Relaxed structures: amorphous Sn45Zn40W15 oxide

A learned potential made each cell by melting and quenching, and DFT then relaxed it at 0 K.

A cell of the glass, with its volume free (O61Sn16W5Zn14), relaxed in r2SCAN+rVV10:
96
Lattice="10.605 0 0 0 10.605 0 0 0 10.605" pbc="T T T"
O 10.199 5.919 0.369
O 2.458 6.191 0.388
O 4.361 3.618 0.451
O 1.109 3.801 0.507
O 5.474 9.098 0.454
Zn 1.056 8.64 0.786
Sn 2.759 2.624 0.929
O 7.533 7.082 0.921
Sn 4.085 7.562 0.913
Zn 6.456 5.436 1.032
O 9.679 8.55 1.141
O 3.811 0.834 1.27
Sn 5.83 0.278 1.527
W 0.911 5.468 1.521
Sn 8.08 2.914 1.651
O 7.659 10.102 1.875
Zn 9.649 10.569 1.867
O 9.691 1.901 2.051
O 6.415 2.113 2.236
O 4.984 6.184 2.257
O 1.169 7.091 2.332
O 0.922 9.914 2.308
O 2.551 4.574 2.527
O 7.691 4.626 2.547
Sn 7.988 8.241 2.514
O 3.661 8.777 2.627
Sn 2.672 0.065 2.736
O 1.898 2.039 2.761
O 10.545 4.717 2.881
O 5.264 0.163 3.445
O 9.13 6.999 3.645
Zn 0.242 8.24 3.562
O 6.351 8.071 3.72
Zn 0.093 2.345 3.754
O 4.172 2.485 3.79
O 9.293 9.47 3.757
Zn 6.045 1.867 4.139
W 2.988 3.734 4.069
Sn 8.844 5.142 4.133
Sn 5.456 6.285 4.194
O 7.817 1.082 4.482
Sn 4.727 9.222 4.461
O 2.867 10.311 4.691
O 0.096 0.658 4.927
O 9.371 3.401 4.855
O 4.057 4.941 4.875
O 6.986 5.367 5.098
O 1.66 3.369 5.234
O 1.104 8.228 5.295
W 8.739 10.447 5.301
O 4.379 7.531 5.388
O 7.606 9.299 5.916
O 5.78 2.468 5.96
Sn 1.413 10.323 6.085
O 4.986 10.427 6.12
O 10.044 6.15 6.307
Zn 9.42 2.73 6.633
Zn 6.33 4.246 6.603
O 9.025 0.868 6.913
O 3.238 1.898 6.921
W 0.554 7.416 6.89
O 10.222 9.177 6.972
W 4.917 1.3 7.135
O 2.143 6.582 7.248
Zn 1.81 3.192 7.279
Zn 3.826 7.742 7.261
O 2.367 9.151 7.476
O 7.894 3.595 7.625
O 5.191 5.416 7.634
O 1.003 0.802 7.762
O 6.674 0.723 7.901
O 0.015 3.641 7.965
Zn 9.262 5.015 8.063
O 5.436 8.293 8.17
O 5.351 2.808 8.526
Zn 6.342 6.682 8.553
Sn 9.721 10.5 8.555
O 2.55 4.309 8.697
O 4.287 0.234 8.753
O 8.16 6.312 8.828
O 0.124 7.251 8.775
Sn 7.285 2.327 9.115
Zn 1.675 5.954 9.212
O 8.202 9.233 9.232
Sn 6.138 9.807 9.217
Sn 2.336 10.379 9.193
Sn 4.421 4.477 9.265
O 9.185 1.604 9.581
Zn 0.284 2.646 9.677
O 0.454 9.826 9.845
O 1.903 1.557 10.089
O 5.15 6.198 10.218
Sn 9.002 7.51 10.157
O 6.553 0.874 10.378
O 2.773 8.786 10.468
O 7.469 3.759 10.562

A cell of the glass, with its volume free (O65Sn16W6Zn15), relaxed in r2SCAN+rVV10:
102
Lattice="10.9036 0 0 0 10.9036 0 0 0 10.9036" pbc="T T T"
O 7.238 2.738 0.046
W 7.108 0.913 0.061
O 5.852 10.438 0.09
O 2.472 3.396 0.161
O 9.045 7.764 0.237
O 1.009 0.863 0.357
O 2.373 6.915 0.534
O 4.842 4.435 0.571
O 0.352 5.045 0.56
Sn 6.786 4.632 0.7
Sn 0.368 7.179 0.662
O 0.597 9.149 0.808
O 8.482 0.14 0.876
O 6.491 6.727 1.047
W 10.218 3.652 1.089
O 3.373 0.829 1.155
O 8.778 4.634 1.374
O 3.585 9.087 1.432
O 6.052 1.326 1.742
Zn 1.815 10.354 1.671
Sn 7.709 8.012 1.898
Sn 4.887 10.521 1.878
O 9.787 2.047 2.182
Zn 3.444 7.363 2.286
O 10.793 6.738 2.505
O 6.66 4.029 2.715
O 6.385 9.317 2.678
Zn 8.89 0.106 2.838
O 0.45 3.759 2.825
O 2.875 5.622 2.794
O 9.156 9.029 2.851
Sn 5.894 2.242 3.508
Sn 1.084 5.494 3.631
O 7.99 6.782 3.567
O 2.096 10.552 3.672
O 4.804 0.31 3.842
O 4.082 2.889 3.917
Sn 10.635 2.189 3.998
O 3.602 8.229 4.018
Sn 9.846 7.609 4.14
O 7.417 0.996 4.21
Zn 3.871 4.739 4.284
O 10.097 0.291 4.436
Sn 7.073 5.133 4.357
O 1.016 7.898 4.428
Zn 6.398 10.166 4.516
Zn 3.175 1.286 4.551
O 5.324 5.978 4.637
O 10.321 5.74 4.742
W 2.223 9.181 4.878
O 1.433 2.13 4.97
O 9.261 3.069 5.119
O 6.496 3.328 5.247
O 2.109 4.966 5.272
Zn 4.859 7.663 5.465
O 9.319 8.58 5.798
O 6.384 8.976 6.021
Sn 7.797 1.98 6.088
O 7.985 5.525 6.117
O 3.481 9.154 6.23
O 1.127 9.918 6.241
Zn 9.861 4.684 6.268
Sn 10.109 10.389 6.374
Zn 7.732 7.556 6.532
O 8.221 0.062 6.727
O 3.188 1.029 6.731
O 5.975 1.166 6.901
O 3.55 6.529 6.853
Sn 1.46 2.215 6.985
O 0.783 6.588 7.044
O 2.993 3.552 7.136
O 10.55 1.3 7.196
W 2.09 5.471 7.167
O 0.377 3.947 7.365
Sn 4.524 2.349 7.678
O 8.29 3.247 7.669
O 6.318 6.767 7.726
Sn 6.613 10.226 7.825
Zn 3.176 10.277 7.826
Sn 7.085 4.903 7.949
O 9.027 6.86 8.01
Zn 4.567 7.592 8.069
O 5.428 3.957 8.271
Zn 9.993 2.719 8.535
O 4.913 9.484 8.457
O 10.113 9.64 8.558
O 1.562 1.826 8.983
O 2.315 5.341 8.995
O 7.375 0.647 9.19
W 9.368 8.08 9.226
O 7.559 8.764 9.175
O 4.136 1.595 9.516
O 2.385 9.998 9.517
O 0.095 7.311 9.623
O 7.435 5.414 9.845
O 4.451 7.036 9.942
Zn 6.441 7.207 9.927
Zn 0.54 10.235 10.039
O 10.008 2.858 10.42
Zn 3.319 8.613 10.429
W 2.558 1.696 10.549
Sn 3.357 5.343 10.653

A cell of the glass, with its volume free (O63Sn17W5Zn14), relaxed in r2SCAN+rVV10:
99
Lattice="10.8066 0 0 0 10.8066 0 0 0 10.8066" pbc="T T T"
O 0.145 7.823 0.047
Sn 3.998 10.732 0.043
O 10.321 10.547 0.111
O 3.815 3.985 0.297
O 8.391 7.293 0.327
O 5.735 6.961 0.548
O 2.64 9.187 0.617
O 7.736 9.72 0.649
Sn 3.95 5.932 0.702
O 6.54 3.9 0.839
Zn 6.774 0.595 0.9
O 3.033 1.382 1.118
Zn 0.831 4.547 1.153
O 2.005 6.405 1.18
Zn 1.112 1.201 1.379
Sn 8.304 3.176 1.459
O 5.138 10.233 1.622
Sn 7.234 8.069 1.843
Zn 9.276 10.794 2.055
O 9.915 4.143 2.169
O 7.823 1.363 2.359
O 1.675 3.284 2.439
O 4.402 5.641 2.647
Zn 6.036 4.598 2.695
Zn 1.214 7.205 2.71
O 10.774 0.911 2.807
O 7.342 6.271 2.853
Sn 3.362 2.397 2.972
O 5.246 2.762 2.982
O 10.116 6.831 3.052
O 8.652 9.214 3.077
O 7.693 3.748 3.516
O 6.142 8.594 3.453
Sn 4.61 9.993 3.549
Zn 0.164 2.939 3.693
Sn 8.966 5.351 3.744
O 0.966 8.93 3.712
O 3.091 0.533 3.754
Zn 6.743 1.96 3.945
O 1.723 5.748 3.984
O 3.636 8.341 4.177
Zn 1.12 0.237 4.313
Sn 9.93 8.331 4.4
O 5.979 0.283 4.55
Sn 3.646 5.615 4.49
Zn 6.515 7.145 4.702
O 3.289 3.569 4.821
Zn 7.398 9.881 4.819
O 10.229 4.413 5
O 0.654 1.906 5.204
O 5.453 5.719 5.299
O 8.469 6.847 5.275
Sn 2.183 8.362 5.534
O 0.336 7.457 5.81
O 8.976 9.415 5.828
Sn 0.885 5.488 5.902
O 1.293 10.037 6.059
O 8.177 1.596 6.204
O 2.766 6.497 6.186
O 6.506 8.503 6.332
Zn 10.233 1.922 6.565
O 5.139 3.457 6.604
O 3.167 1.256 6.652
W 3.408 3.007 6.773
O 3.677 9.34 6.948
O 1.882 4.015 6.961
Zn 5.473 5.304 7.219
Sn 8.404 7.87 7.16
O 6 10.794 7.515
O 10.628 5.696 7.596
W 7.303 1.17 7.723
O 4.801 7.087 7.809
W 5.237 8.771 7.836
Sn 2.05 10.682 7.757
O 0.33 0.903 8.042
O 8.241 6.018 8.144
O 9.731 3.092 8.31
O 9.742 8.545 8.435
O 6.79 2.667 8.542
O 8.501 0.329 8.742
O 3.725 3.061 8.661
O 7.018 8.21 8.8
O 1.698 8.896 8.807
W 9.781 4.812 8.924
O 5.698 5.092 9.163
O 2.755 0.607 9.44
O 4.732 9.364 9.484
Sn 10.139 1.378 9.698
O 3.11 6.747 9.82
Sn 7.079 6.367 9.867
Sn 5.435 3.272 10.02
Zn 2.506 2.603 10.124
O 0.298 4.936 10.1
O 8.461 4.82 10.243
W 1.861 7.991 10.334
Sn 9.251 8.949 10.264
O 5.486 1.298 10.454
O 0.705 2.413 10.712
O 8.586 1.978 10.755

A cell of the glass, with its volume free (O65Sn16W6Zn15), relaxed in r2SCAN+rVV10:
102
Lattice="10.9833 0 0 0 10.9833 0 0 0 10.9833" pbc="T T T"
O 3.354 3.418 0.132
O 1.532 8.914 0.134
O 4.419 10.331 0.095
Zn 2.681 1.441 0.3
O 9.994 3.734 0.262
O 6.863 3.557 0.36
W 10.502 1.861 0.495
O 8.475 6.043 0.573
O 6.397 8.195 0.626
Zn 10.526 9.27 0.558
O 1.268 5.851 0.702
O 3.761 7.669 0.762
O 6.514 1.208 1.109
Zn 5.039 3.525 1.107
O 10.781 0.101 1.204
O 5.231 5.509 1.223
Sn 10.258 5.567 1.234
Sn 6.391 10.224 1.162
Zn 2.037 4.188 1.405
Sn 3.057 9.576 1.379
O 0.812 2.597 1.823
W 5.333 7.106 1.87
O 10.117 7.571 1.887
O 2.784 0.558 1.969
O 8.199 9.851 2.043
O 9.203 1.947 2.281
O 4.968 9.566 2.437
Zn 7.242 2.431 2.616
Zn 9.668 0.09 2.871
O 5.3 2.914 2.915
O 6.935 6.974 2.885
O 10.735 4.968 3.028
O 2.152 8.889 2.984
O 2.833 3.553 3.078
Zn 0.548 7.732 3.181
Sn 8.535 8.192 3.155
O 4.29 7.03 3.318
Sn 1.758 1.739 3.385
Zn 9.905 3.277 3.57
Zn 4.578 0.046 3.767
O 10.231 9.073 3.939
O 0.629 0.181 3.983
O 6.468 0.702 4.049
O 8.048 3.738 3.991
O 1.574 6.668 4.361
O 3.395 1.432 4.541
W 4.344 3.536 4.486
Zn 1.315 4.789 4.47
O 5.393 5.04 4.466
Sn 3.023 7.995 4.577
O 7.562 9.224 4.636
O 0.561 2.904 4.681
O 9.244 0.326 4.895
Sn 7.293 5.259 4.933
O 8.626 6.761 4.943
O 4.32 9.498 4.963
W 7.526 0.282 5.435
O 3.045 4.376 5.403
W 0.111 10.093 5.487
O 1.559 9.075 5.737
O 5.102 2.631 5.879
Sn 8.077 8.222 6.285
O 7.553 1.728 6.418
Zn 3.593 1.303 6.511
Zn 0.691 2.267 6.515
O 3.648 7.385 6.467
O 6.171 7.39 6.508
O 9.884 9.127 6.553
O 0.4 0.396 6.678
O 0.633 5.575 6.763
Sn 4.982 9.02 6.758
O 6.877 10.106 6.794
O 6.824 4.933 6.85
O 2.409 2.544 7.337
Zn 2.095 6.831 7.381
O 4.063 10.675 7.423
Zn 6.446 3.04 7.46
O 10.413 3.243 7.653
Sn 5.325 6.007 7.916
O 8.339 7.744 8.143
W 0.06 4.758 8.254
O 4.819 4.114 8.385
O 5.986 1.491 8.795
O 5.411 8.81 8.757
O 7.845 3.322 8.93
O 3.491 6.468 8.931
O 0.904 7.187 8.898
Zn 10.139 7.889 8.852
Sn 3.178 3.196 9.04
O 9.668 5.584 9.092
Sn 4.914 10.853 9.241
O 1.513 4.406 9.277
O 6.567 6.322 9.499
O 3.454 1.277 9.561
Sn 7.266 8.361 9.745
Sn 7.876 4.87 10.126
O 6.916 10.399 10.151
O 0.877 1.788 10.34
Sn 7.256 1.843 10.265
O 9.214 8.692 10.314
O 9.131 1.286 10.417
Sn 2.267 7.117 10.426

A cell of the glass, with its volume free (O64Sn17W5Zn15), relaxed in r2SCAN+rVV10:
101
Lattice="10.7892 0 0 0 10.7892 0 0 0 10.7892" pbc="T T T"
O 2.694 7.946 0.155
O 0.19 3.011 0.33
O 5.411 5.694 0.374
O 4.139 10.514 0.375
O 2.496 5.232 0.645
O 10.104 10.776 0.626
O 7.685 7.011 0.803
Zn 0.865 9.386 0.794
Zn 9.602 7.274 0.862
O 9.955 5.264 1.033
Sn 4.192 4.168 1.066
O 8.187 1.968 1.151
O 2.835 2.719 1.482
O 5.083 8.326 1.473
O 5.664 2.891 1.645
Zn 8.382 10.586 1.617
Zn 3.193 0.91 1.811
Zn 1.304 3.902 1.892
Zn 1.877 6.712 1.868
Sn 8.826 3.815 1.962
Sn 6.198 6.603 2.063
O 0.352 7.862 2.107
O 1.861 10.316 2.105
O 6.548 10.717 2.229
O 8.782 8.721 2.375
O 4.561 5.557 2.682
Zn 6.691 1.696 2.9
O 7.342 5.063 2.873
O 10.603 3.256 3.011
Sn 5.225 9.536 3.152
O 9.519 0.384 3.273
O 1.893 5.45 3.387
O 3.92 0.23 3.571
O 6.283 7.833 3.636
O 8.286 2.786 3.664
O 3.414 8.246 3.659
W 9.884 8.212 3.698
O 9.836 6.467 3.999
W 10.236 1.731 4.112
Sn 2.215 9.985 4.078
O 1.131 1.103 4.238
Sn 3.621 6.222 4.326
O 5.821 2.387 4.49
O 0.501 9.026 4.517
Sn 6.79 4.233 4.664
O 6.01 10.061 5.005
Zn 0.549 5.666 5.055
O 8.716 8.869 5.097
O 4.94 4.926 5.239
O 7.382 6.273 5.622
Sn 6.769 8.196 5.558
O 0.66 3.748 5.714
O 9.666 1.433 5.821
O 2.236 6.38 5.783
Sn 5.78 1.081 5.958
O 4.773 7.54 6.026
O 8.117 3.84 6.073
O 2.621 9.641 6.11
Zn 9.022 10.356 6.348
O 10.192 6.425 6.755
O 1.374 1.164 6.882
Sn 2.976 7.787 6.943
O 7.454 0.625 6.985
W 1.529 2.939 7.045
O 4.301 0.597 7.196
O 5.813 2.853 7.222
O 3.232 3.475 7.194
Zn 4.855 4.744 7.184
Sn 8.424 5.5 7.171
Zn 8.484 2.34 7.362
O 6.896 8.65 7.479
O 9.76 9.472 7.941
Zn 5.512 7.368 7.988
Sn 2.336 10.519 8.018
O 6.451 5.561 8.14
O 1.484 8.401 8.082
O 3.724 6.337 8.236
O 9.063 3.968 8.385
Sn 10.49 7.555 8.432
Sn 4.563 2.077 8.572
O 0.829 3.372 8.598
Zn 6.808 10.248 8.56
O 3.793 9.248 8.749
O 9.382 1.25 8.881
O 8.71 6.566 8.979
O 2.814 1.433 9.184
O 0.608 5.979 9.4
O 6.098 1.081 9.515
W 9.672 10.453 9.647
O 0.951 10.652 9.553
Zn 2.52 6.14 9.719
O 5.732 8.003 9.838
Sn 10.248 4.415 9.914
O 4.912 3.471 9.972
Sn 7.025 6.023 10.009
O 7.985 9.966 10.097
Zn 1.243 1.71 10.29
O 10.352 8.462 10.264
W 4.248 8.843 10.596
Sn 6.684 2.524 10.746
O 7.811 4.222 10.72

A cell of the glass, with its volume free (O64Sn16W6Zn14), relaxed in r2SCAN+rVV10:
100
Lattice="10.765 0 0 0 10.765 0 0 0 10.765" pbc="T T T"
O 6.792 10.133 0.03
O 9.717 5.791 0.081
O 4.07 9.656 0.154
Sn 2.311 2.066 0.379
O 7.247 4.787 0.548
Zn 3.421 5.823 0.481
O 9.409 0.215 0.613
Sn 5.252 0.404 0.745
O 6.659 2.111 0.788
O 0.604 8.326 0.813
O 1.568 5.347 0.957
O 0.522 2.931 1.149
O 6.689 7.124 1.067
Zn 9.307 2.094 1.201
O 4.75 4.628 1.187
Sn 0.5 10.314 1.176
Zn 7.239 8.996 1.573
O 2.35 0.458 1.729
O 3.036 7.39 1.873
Sn 6.174 5.524 2.281
Sn 1.09 6.898 2.326
O 5.526 9.679 2.444
O 4.807 1.357 2.487
O 2.738 2.777 2.525
O 8.473 3.169 2.592
Sn 1.109 3.941 2.843
O 10.423 5.419 2.776
Sn 6.562 2.475 2.85
O 10.608 0.019 2.988
Sn 4.172 8.37 3.094
O 8.309 8.777 3.12
O 7.864 5.878 3.442
W 3.006 1.09 3.512
O 5.571 6.993 3.485
O 2.138 5.472 3.589
O 5.711 4.081 3.655
O 2.927 9.91 3.722
O 0.674 8.189 3.815
O 7.24 1.011 3.91
Sn 9.117 4.449 4.122
Sn 9.784 9.567 4.307
Zn 5.773 10.653 4.31
O 10.743 3.248 4.379
Sn 7.357 7.576 4.471
O 1.7 1.475 4.581
O 4.252 1.177 4.882
O 3.537 7.635 4.932
Zn 2.851 5.683 5.27
O 6.066 8.976 5.251
O 7.75 3.577 5.387
Sn 1.964 8.806 5.366
Zn 8.287 1.71 5.474
O 8.986 8.04 5.565
Zn 6.065 4.594 5.665
O 9.938 5.422 5.822
O 8.719 10.642 5.758
O 0.398 9.834 5.902
O 6.73 6.458 6.096
Zn 0.789 2.478 6.157
O 1.458 6.988 6.399
Zn 4.961 7.392 6.385
O 3.288 9.968 6.358
O 4.266 5.305 6.495
Zn 7.001 9.994 6.688
O 5.769 0.635 6.801
O 1.592 4.347 6.815
O 9.669 2.366 6.941
W 3.963 0.781 7.06
Zn 9.713 9.305 7.124
W 0.222 5.856 7.198
O 1.979 1.327 7.281
O 4.202 2.631 7.303
Zn 7.969 7.218 7.407
O 9.951 7.166 7.948
Sn 3.24 4.193 7.99
O 5.003 8.427 8.016
O 7.876 9.098 8.096
Zn 1.144 0.075 8.438
O 10.064 4.444 8.357
W 8.804 2.815 8.509
O 4.012 0.082 8.715
O 7.125 3.481 8.692
O 2.085 8.956 8.687
O 8.327 1.096 8.812
O 10.377 9.686 8.946
O 1.21 6.006 8.998
O 7.437 6.241 9.008
W 3.794 8.813 9.294
O 4.527 4.743 9.359
O 2 3.413 9.613
Zn 0.551 7.909 9.574
Sn 8.538 10.076 9.767
O 3.639 7.2 9.969
O 9.569 2.968 10.167
Sn 0.383 4.517 10.214
O 1.209 0.615 10.312
Sn 5.737 3.597 10.415
O 4.264 1.986 10.588
W 8.045 6.451 10.626
O 8.631 8.197 10.667
